Relaxed crystal structures

Bi2(SO4)3 (C2/c), relaxed in r2SCAN+rVV10:
{"group": "C2/c", "cell": {"a": 17.307, "b": 6.779, "c": 8.231, "beta": 101.44}, "sites": [["Bi", "8f", 0.1499, 0.1014, 0.0478], ["S", "4e", 0, 0.921, 0.25], ["S", "8f", 0.1882, 0.4123, 0.6923], ["O", "8f", 0.02, 0.1987, 0.9022], ["O", "8f", 0.0704, 0.0479, 0.2479], ["O", "8f", 0.1414, 0.4049, 0.1679], ["O", "8f", 0.1509, 0.2588, 0.5797], ["O", "8f", 0.1977, 0.352, 0.8704], ["O", "8f", 0.2287, 0.0518, 0.327]]}

BiAl3O6 (R-3), relaxed in r2SCAN+rVV10:
{"group": "R-3", "cell": {"a": 4.844, "c": 33.388}, "sites": [["Bi", "6c", 0, 0, 0.2061], ["Al", "6c", 0, 0, 0.0608], ["Al", "6c", 0, 0, 0.4022], ["Al", "6c", 0, 0, 0.3249], ["O", "18f", 0.6423, 0.6675, 0.0324], ["O", "18f", 0.6756, -0.0298, 0.0964]]}

Bi2B6O9 (P321), relaxed in r2SCAN+rVV10:
{"group": "P321", "cell": {"a": 4.348, "c": 14.23}, "sites": [["Bi", "2d", "1/3", "2/3", 0.0598], ["B", "2c", 0, 0, 0.2932], ["B", "2d", "2/3", "1/3", 0.2914], ["B", "2d", "1/3", "2/3", 0.4982], ["O", "6g", 0.9568, 0.6666, 0.2924], ["O", "3f", 0.376, 0, 0.5]]}

Bi2B9S9 (P-3m1), relaxed in r2SCAN+rVV10:
{"group": "P-3m1", "cell": {"a": 9.117, "c": 19.118}, "sites": [["Bi", "2d", "2/3", "1/3", 0.0399], ["Bi", "6i", 0.1655, 0.8345, 0.0429], ["S", "2c", 0, 0, 0.2328], ["S", "2d", "1/3", "2/3", 0.2324], ["S", "2d", "2/3", "1/3", 0.2347], ["S", "12j", 0.334, 0.0005, 0.2332], ["B", "6i", 0.2223, 0.7777, 0.2766], ["B", "6i", 0.5554, 0.4446, 0.2777], ["B", "6i", 0.8889, 0.1111, 0.2768], ["B", "6i", 0.2223, 0.7777, 0.3656], ["B", "6i", 0.5554, 0.4446, 0.3664], ["B", "6i", 0.8889, 0.1111, 0.3657], ["S", "6i", 0.1112, 0.8888, 0.4094], ["S", "6i", 0.4442, 0.5558, 0.4097], ["S", "6i", 0.778, 0.222, 0.4099]]}

Bi2B9SeS8 (P-3m1), relaxed in r2SCAN+rVV10:
{"group": "P-3m1", "cell": {"a": 9.18, "c": 19.024}, "sites": [["Bi", "2d", "2/3", "1/3", 0.0404], ["Bi", "6i", 0.1659, 0.8341, 0.0425], ["Se", "2c", 0, 0, 0.2244], ["Se", "2d", "1/3", "2/3", 0.2235], ["S", "2d", "2/3", "1/3", 0.2347], ["S", "12j", 0.3357, 0.0028, 0.2331], ["B", "6i", 0.2192, 0.7808, 0.2756], ["B", "6i", 0.5554, 0.4446, 0.2777], ["B", "6i", 0.8856, 0.1144, 0.2763], ["B", "6i", 0.2222, 0.7778, 0.3648], ["B", "6i", 0.5555, 0.4445, 0.3667], ["B", "6i", 0.8888, 0.1112, 0.3654], ["S", "6i", 0.1111, 0.8889, 0.409], ["S", "6i", 0.444, 0.556, 0.4091], ["S", "6i", 0.778, 0.222, 0.4103]]}

Bi4B18SeS17 (P-3m1), relaxed in r2SCAN+rVV10:
{"group": "P-3m1", "cell": {"a": 9.149, "c": 19.065}, "sites": [["Bi", "2d", "2/3", "1/3", 0.0404], ["Bi", "6i", 0.1659, 0.8341, 0.0426], ["Se", "2c", 0, 0, 0.2241], ["S", "2d", "1/3", "2/3", 0.232], ["S", "2d", "2/3", "1/3", 0.2349], ["S", "12j", 0.3363, 0.0012, 0.2331], ["B", "6i", 0.2224, 0.7776, 0.2763], ["B", "6i", 0.5553, 0.4447, 0.2779], ["B", "6i", 0.8858, 0.1142, 0.2759], ["B", "6i", 0.2224, 0.7776, 0.3654], ["B", "6i", 0.5555, 0.4445, 0.3668], ["B", "6i", 0.8887, 0.1113, 0.365], ["S", "6i", 0.111, 0.889, 0.4086], ["S", "6i", 0.4441, 0.5559, 0.4098], ["S", "6i", 0.7781, 0.2219, 0.4102]]}

Bi4B18SeS17 (P1), relaxed in r2SCAN+rVV10:
{"group": "P1", "cell": {"a": 5.293, "b": 9.161, "c": 27.184, "alpha": 88.37, "beta": 88.04, "gamma": 90}, "sites": [["Bi", "1a", 0.236, 0.245, 0.0618], ["Bi", "1a", 0.2345, 0.7448, 0.0615], ["Bi", "1a", 0.6243, 0.9946, 0.06], ["Bi", "1a", 0.6278, 0.4955, 0.0607], ["Bi", "1a", 0.755, 0.0043, 0.952], ["Bi", "1a", 0.7529, 0.5041, 0.9523], ["Bi", "1a", 0.143, 0.2547, 0.9537], ["Bi", "1a", 0.1458, 0.7535, 0.9532], ["Se", "1a", 0.9491, 0.9865, 0.188], ["Se", "1a", 0.5041, 0.266, 0.8257], ["S", "1a", 0.9475, 0.3223, 0.1945], ["S", "1a", 0.9475, 0.6496, 0.1945], ["S", "1a", 0.4466, 0.1556, 0.1944], ["S", "1a", 0.4464, 0.4859, 0.1948], ["S", "1a", 0.4466, 0.8162, 0.1944], ["B", "1a", 0.5992, 0.9834, 0.2242], ["B", "1a", 0.6102, 0.3177, 0.2253], ["B", "1a", 0.6102, 0.649, 0.2253], ["B", "1a", 0.1114, 0.1559, 0.2245], ["B", "1a", 0.108, 0.4833, 0.2256], ["B", "1a", 0.1114, 0.8108, 0.2245], ["B", "1a", 0.5973, 0.9781, 0.2867], ["B", "1a", 0.5979, 0.3117, 0.2878], ["B", "1a", 0.5979, 0.6443, 0.2878], ["B", "1a", 0.0972, 0.1452, 0.287], ["B", "1a", 0.0977, 0.478, 0.2881], ["B", "1a", 0.0972, 0.811, 0.287], ["S", "1a", 0.2584, 0.9755, 0.3174], ["S", "1a", 0.259, 0.3084, 0.3185], ["S", "1a", 0.259, 0.6425, 0.3185], ["S", "1a", 0.7589, 0.1416, 0.3177], ["S", "1a", 0.7589, 0.4754, 0.3188], ["S", "1a", 0.7589, 0.8094, 0.3177], ["S", "1a", 0.5697, 0.9648, 0.445], ["S", "1a", 0.5697, 0.2981, 0.445], ["S", "1a", 0.5697, 0.6315, 0.445], ["S", "1a", 0.0697, 0.1314, 0.445], ["S", "1a", 0.0697, 0.4648, 0.445], ["S", "1a", 0.0697, 0.7981, 0.445], ["B", "1a", 0.231, 0.9622, 0.4757], ["B", "1a", 0.231, 0.2955, 0.4757], ["B", "1a", 0.231, 0.6289, 0.4757], ["B", "1a", 0.731, 0.1288, 0.4757], ["B", "1a", 0.731, 0.4622, 0.4757], ["B", "1a", 0.731, 0.7955, 0.4757], ["B", "1a", 0.2201, 0.9569, 0.5382], ["B", "1a", 0.2201, 0.2902, 0.5382], ["B", "1a", 0.2201, 0.6236, 0.5382], ["B", "1a", 0.7201, 0.1236, 0.5382], ["B", "1a", 0.7201, 0.4569, 0.5382], ["B", "1a", 0.7201, 0.7903, 0.5382], ["S", "1a", 0.8814, 0.9543, 0.5689], ["S", "1a", 0.8815, 0.2876, 0.5689], ["S", "1a", 0.8814, 0.621, 0.5689], ["S", "1a", 0.3814, 0.121, 0.5689], ["S", "1a", 0.3814, 0.4543, 0.5689], ["S", "1a", 0.3814, 0.7876, 0.5689], ["S", "1a", 0.1919, 0.9441, 0.6955], ["S", "1a", 0.1934, 0.2769, 0.6963], ["S", "1a", 0.1919, 0.6099, 0.6955], ["S", "1a", 0.6924, 0.1109, 0.6961], ["S", "1a", 0.6924, 0.443, 0.6961], ["S", "1a", 0.6918, 0.777, 0.6952], ["B", "1a", 0.8529, 0.9408, 0.7261], ["B", "1a", 0.8545, 0.2743, 0.7271], ["B", "1a", 0.8529, 0.6079, 0.7261], ["B", "1a", 0.3542, 0.1074, 0.7269], ["B", "1a", 0.3542, 0.4413, 0.7269], ["B", "1a", 0.3528, 0.7744, 0.7259], ["B", "1a", 0.8403, 0.9349, 0.7886], ["B", "1a", 0.8532, 0.269, 0.7895], ["B", "1a", 0.8403, 0.6033, 0.7886], ["B", "1a", 0.3403, 0.0966, 0.7893], ["B", "1a", 0.3402, 0.4415, 0.7893], ["B", "1a", 0.3421, 0.7691, 0.7884], ["S", "1a", 0.5027, 0.9301, 0.8194], ["S", "1a", 0.5027, 0.6029, 0.8195], ["S", "1a", 0.0053, 0.0969, 0.8194], ["S", "1a", 0.0053, 0.4361, 0.8195], ["S", "1a", 0.0031, 0.7665, 0.8191]]}

Bi2B9S9 (P-1), no spin, relaxed in r2SCAN+rVV10:
{"group": "P-1", "cell": {"a": 9.132, "b": 8.063, "c": 19.389, "alpha": 97, "beta": 92.19, "gamma": 79.46}, "sites": [["Bi", "2i", 0.8931, 0.9105, 0.0371], ["Bi", "2i", 0.6133, 0.6035, 0.0382], ["Bi", "2i", 0.3927, 0.106, 0.0503], ["Bi", "2i", 0.1106, 0.4305, 0.0519], ["S", "2i", 0.2124, 0.0908, 0.235], ["S", "2i", 0.5468, 0.0907, 0.2355], ["S", "2i", 0.8795, 0.0914, 0.2355], ["S", "2i", 0.3241, 0.4243, 0.2351], ["S", "2i", 0.6572, 0.424, 0.235], ["S", "2i", 0.99, 0.4241, 0.2357], ["S", "2i", 0.4348, 0.7576, 0.2349], ["S", "2i", 0.7686, 0.7574, 0.2351], ["S", "2i", 0.1017, 0.7576, 0.2349], ["B", "2i", 0.0292, 0.2144, 0.279], ["B", "2i", 0.3626, 0.2143, 0.2784], ["B", "2i", 0.6961, 0.2148, 0.2789], ["B", "2i", 0.1403, 0.5478, 0.2785], ["B", "2i", 0.4737, 0.5479, 0.2785], ["B", "2i", 0.8066, 0.5479, 0.2788], ["B", "2i", 0.2514, 0.8811, 0.2785], ["B", "2i", 0.585, 0.8807, 0.2786], ["B", "2i", 0.9181, 0.8811, 0.2786], ["B", "2i", 0.0328, 0.2398, 0.3671], ["B", "2i", 0.3659, 0.2398, 0.3667], ["B", "2i", 0.6994, 0.2401, 0.3671], ["B", "2i", 0.1438, 0.5732, 0.3668], ["B", "2i", 0.4772, 0.5733, 0.3668], ["B", "2i", 0.8101, 0.5733, 0.367], ["B", "2i", 0.2548, 0.9065, 0.3668], ["B", "2i", 0.5882, 0.9062, 0.3668], ["B", "2i", 0.9217, 0.9065, 0.3668], ["S", "2i", 0.1826, 0.3635, 0.4103], ["S", "2i", 0.5156, 0.3635, 0.4102], ["S", "2i", 0.8491, 0.3635, 0.4105], ["S", "2i", 0.2935, 0.6967, 0.4102], ["S", "2i", 0.6267, 0.6968, 0.4105], ["S", "2i", 0.9602, 0.6967, 0.4102], ["S", "2i", 0.0714, 0.0299, 0.4104], ["S", "2i", 0.4046, 0.0301, 0.4102], ["S", "2i", 0.738, 0.03, 0.4102]]}

Bi2B9S9 (P-1), relaxed in r2SCAN+rVV10:
{"group": "P-1", "cell": {"a": 9.104, "b": 8.067, "c": 19.171, "alpha": 93.91, "beta": 88.5, "gamma": 79.02}, "sites": [["Bi", "2i", 0.9043, 0.9014, 0.0381], ["Bi", "2i", 0.9156, 0.403, 0.0468], ["Bi", "2i", 0.3705, 0.9809, 0.0509], ["Bi", "2i", 0.3605, 0.598, 0.0465], ["S", "2i", 0.2443, 0.1191, 0.2341], ["S", "2i", 0.5784, 0.1183, 0.2329], ["S", "2i", 0.9119, 0.1189, 0.2331], ["S", "2i", 0.3564, 0.4511, 0.2335], ["S", "2i", 0.6894, 0.4517, 0.2329], ["S", "2i", 0.0236, 0.4518, 0.2338], ["S", "2i", 0.4676, 0.7849, 0.2332], ["S", "2i", 0.8006, 0.7848, 0.2331], ["S", "2i", 0.134, 0.785, 0.2328], ["B", "2i", 0.0557, 0.2378, 0.2776], ["B", "2i", 0.3897, 0.2373, 0.2772], ["B", "2i", 0.7227, 0.2376, 0.2768], ["B", "2i", 0.1677, 0.5711, 0.2772], ["B", "2i", 0.5006, 0.5707, 0.277], ["B", "2i", 0.8339, 0.5707, 0.2769], ["B", "2i", 0.2783, 0.9039, 0.2769], ["B", "2i", 0.6118, 0.9042, 0.2769], ["B", "2i", 0.9451, 0.9042, 0.2767], ["B", "2i", 0.0479, 0.254, 0.3663], ["B", "2i", 0.3818, 0.2536, 0.3661], ["B", "2i", 0.7149, 0.2539, 0.3658], ["B", "2i", 0.1597, 0.5875, 0.366], ["B", "2i", 0.4929, 0.5871, 0.3659], ["B", "2i", 0.8261, 0.587, 0.3658], ["B", "2i", 0.2706, 0.9202, 0.3658], ["B", "2i", 0.6039, 0.9206, 0.3658], ["B", "2i", 0.9373, 0.9205, 0.3656], ["S", "2i", 0.1928, 0.373, 0.4097], ["S", "2i", 0.5261, 0.3729, 0.4097], ["S", "2i", 0.8589, 0.3731, 0.4099], ["S", "2i", 0.304, 0.7063, 0.4098], ["S", "2i", 0.6372, 0.7063, 0.4096], ["S", "2i", 0.9704, 0.7063, 0.4095], ["S", "2i", 0.0816, 0.0393, 0.4097], ["S", "2i", 0.4149, 0.0393, 0.4097], ["S", "2i", 0.7483, 0.0396, 0.4095]]}

Bi2B9S9 (P2/m), relaxed in r2SCAN+rVV10:
{"group": "P2/m", "cell": {"a": 5.275, "b": 9.13, "c": 27.15, "beta": 88.05}, "sites": [["Bi", "2m", 0.9391, 0, 0.0543], ["Bi", "2n", 0.9358, 0.5, 0.0541], ["Bi", "4o", 0.5444, 0.2496, 0.0542], ["S", "2m", 0.7216, 0, 0.1868], ["S", "4o", 0.7228, 0.3333, 0.1867], ["S", "2n", 0.2232, 0.5, 0.1864], ["S", "4o", 0.2221, 0.1666, 0.1864], ["B", "2m", 0.3829, 0, 0.2174], ["B", "4o", 0.3836, 0.3332, 0.2173], ["B", "2n", 0.8846, 0.5, 0.2174], ["B", "4o", 0.8839, 0.1666, 0.2174], ["B", "2m", 0.3724, 0, 0.28], ["B", "4o", 0.3728, 0.3333, 0.2799], ["B", "2n", 0.8733, 0.5, 0.28], ["B", "4o", 0.8729, 0.1666, 0.28], ["S", "2m", 0.0339, 0, 0.3109], ["S", "4o", 0.0342, 0.3333, 0.3108], ["S", "2n", 0.5343, 0.5, 0.3107], ["S", "4o", 0.534, 0.1667, 0.3108], ["S", "2m", 0.3442, 0, 0.4379], ["S", "4o", 0.3442, 0.3333, 0.4379], ["S", "2n", 0.8442, 0.5, 0.4379], ["S", "4o", 0.8442, 0.1667, 0.4379], ["B", "2m", 0.0055, 0, 0.4687], ["B", "4o", 0.0055, 0.3333, 0.4687], ["B", "2n", 0.5055, 0.5, 0.4687], ["B", "4o", 0.5055, 0.1667, 0.4687]]}

Bi2B9S9 (P-3m1), relaxed in r2SCAN+rVV10:
{"group": "P-3m1", "cell": {"a": 9.117, "c": 19.211}, "sites": [["Bi", "2d", "2/3", "1/3", 0.04], ["Bi", "6i", 0.1653, 0.8347, 0.0426], ["S", "6i", 0.2228, 0.7772, 0.2329], ["S", "6i", 0.5553, 0.4447, 0.2316], ["S", "6i", 0.8888, 0.1112, 0.2316], ["B", "2c", 0, 0, 0.2751], ["B", "2d", "1/3", "2/3", 0.277], ["B", "2d", "2/3", "1/3", 0.275], ["B", "12j", 0.3335, 0.0002, 0.2756], ["B", "2c", 0, 0, 0.3636], ["B", "2d", "1/3", "2/3", 0.365], ["B", "2d", "2/3", "1/3", 0.3636], ["B", "12j", 0.3335, 0.0003, 0.364], ["S", "6i", 0.111, 0.889, 0.4074], ["S", "6i", 0.4447, 0.5553, 0.4079], ["S", "6i", 0.7776, 0.2224, 0.4075]]}

Bi2B9S9 (P-3m1), no spin, relaxed in r2SCAN+rVV10:
{"group": "P-3m1", "cell": {"a": 9.117, "c": 19.2}, "sites": [["Bi", "2d", "1/3", "2/3", 0.0456], ["Bi", "6i", 0.8311, 0.1689, 0.0407], ["S", "6i", 0.222, 0.778, 0.2316], ["S", "6i", 0.5555, 0.4445, 0.2315], ["S", "6i", 0.8893, 0.1107, 0.2326], ["B", "2c", 0, 0, 0.2766], ["B", "2d", "1/3", "2/3", 0.275], ["B", "2d", "2/3", "1/3", 0.275], ["B", "12j", 0.3334, -0.0001, 0.2755], ["B", "2c", 0, 0, 0.3648], ["B", "2d", "1/3", "2/3", 0.3636], ["B", "2d", "2/3", "1/3", 0.3636], ["B", "12j", 0.3334, -0.0001, 0.3639], ["S", "6i", 0.1114, 0.8886, 0.4078], ["S", "6i", 0.4443, 0.5557, 0.4075], ["S", "6i", 0.7777, 0.2223, 0.4074]]}
